Relaxed surfaces of Sr2Pt4As2Si (I-4m2)

Miller indices refer to the conventional cell with roughly a = 4.3 Å, c = 19.9 Å. A slab's termination, or an adsorbate's site, needn't be the most stable one. Unless it was free, the lattice is the bulk crystal's, which may come from another functional.

A (001) slab (4 As, 8 Pt, 2 Si and 4 Sr atoms), relaxed in RPBE with the first 9 atoms held:
18
Lattice="6.1052 0 0 0 6.1052 0 0 0 25.6341" pbc="T T F"
Sr 1.525 4.577 7.598
Pt 3.625 0.572 8.388
Pt 5.527 2.474 8.378
Si 1.524 1.531 8.931
Si 4.583 4.576 8.931
Pt 0 0 10.024
Pt 3.053 3.053 10.024
Sr 3.053 0 11.4
Sr 0 3.053 11.4
As 3.048 3.069 12.556
As 0.016 6.101 12.556
Pt 1.576 1.492 14.049
Pt 1.561 4.613 14.001
Pt 4.545 4.628 14.049
Pt 4.547 1.494 14.084
As 3.052 3.078 15.563
As 0.025 6.104 15.563
Sr 0.012 3.064 16.324

A (001) slab with H added as an adsorbate (4 As, 1 H, 8 Pt, 2 Si and 4 Sr atoms), relaxed in RPBE with the first 9 atoms held:
19
Lattice="6.1052 0 0 0 6.1052 0 0 0 25.6341" pbc="T T F"
Sr 1.525 4.577 7.598
Pt 3.625 0.572 8.388
Pt 5.527 2.474 8.378
Si 1.524 1.531 8.931
Si 4.583 4.576 8.931
Pt 0 0 10.024
Pt 3.053 3.053 10.024
Sr 3.053 0 11.4
Sr 0 3.053 11.4
As 3.051 3.09 12.568
As 0.007 6.1 12.568
Pt 1.501 4.558 14.006
Pt 1.567 1.491 14.132
Pt 4.623 4.554 14.063
Pt 4.554 1.487 14.188
H 3.065 0.599 14.381
As 3.049 3.211 15.612
As 0.031 6.072 15.62
Sr 0.018 3.059 16.428

A (001) slab with CO added as an adsorbate (4 As, 1 C, 1 O, 8 Pt, 2 Si and 4 Sr atoms), relaxed in RPBE with the first 9 atoms held:
20
Lattice="6.1052 0 0 0 6.1052 0 0 0 25.6341" pbc="T T F"
Sr 0.011 3.064 6.82
As 3.048 3.079 7.585
As 0.027 6.1 7.585
Pt 1.571 1.488 9.097
Pt 4.546 1.494 9.053
Pt 4.541 4.623 9.097
Pt 1.556 4.609 9.155
As 0 0 10.598
As 3.053 3.053 10.598
Sr 0.021 3.074 11.584
Sr 3.022 6.074 11.72
Pt 6.006 0.099 13.166
Pt 3.153 2.952 13.166
Si 1.56 1.513 14.179
Si 4.566 4.611 14.179
Pt 5.571 2.517 14.63
Pt 3.635 0.581 15.105
Sr 1.463 4.515 15.687
C 3.378 0.325 16.988
O 2.784 5.836 17.837

A (001) slab with CO added as an adsorbate (4 As, 1 C, 1 O, 8 Pt, 2 Si and 4 Sr atoms), relaxed in RPBE with the first 9 atoms held:
20
Lattice="6.1052 0 0 0 6.1052 0 0 0 25.6341" pbc="T T F"
Sr 0.011 3.064 6.82
As 3.048 3.079 7.585
As 0.027 6.1 7.585
Pt 1.571 1.488 9.097
Pt 4.546 1.494 9.053
Pt 4.541 4.623 9.097
Pt 1.556 4.609 9.155
As 0 0 10.598
As 3.053 3.053 10.598
Sr 0.016 3.069 11.645
Sr 3.026 6.078 11.72
Pt 6.036 0.061 13.161
Pt 3.114 2.984 13.161
Si 1.519 1.53 14.227
Si 4.583 4.571 14.227
Pt 3.619 0.566 14.986
Pt 5.518 2.465 14.979
Sr 1.519 4.571 15.654
C 4.577 1.524 16.612
O 4.577 1.524 17.797
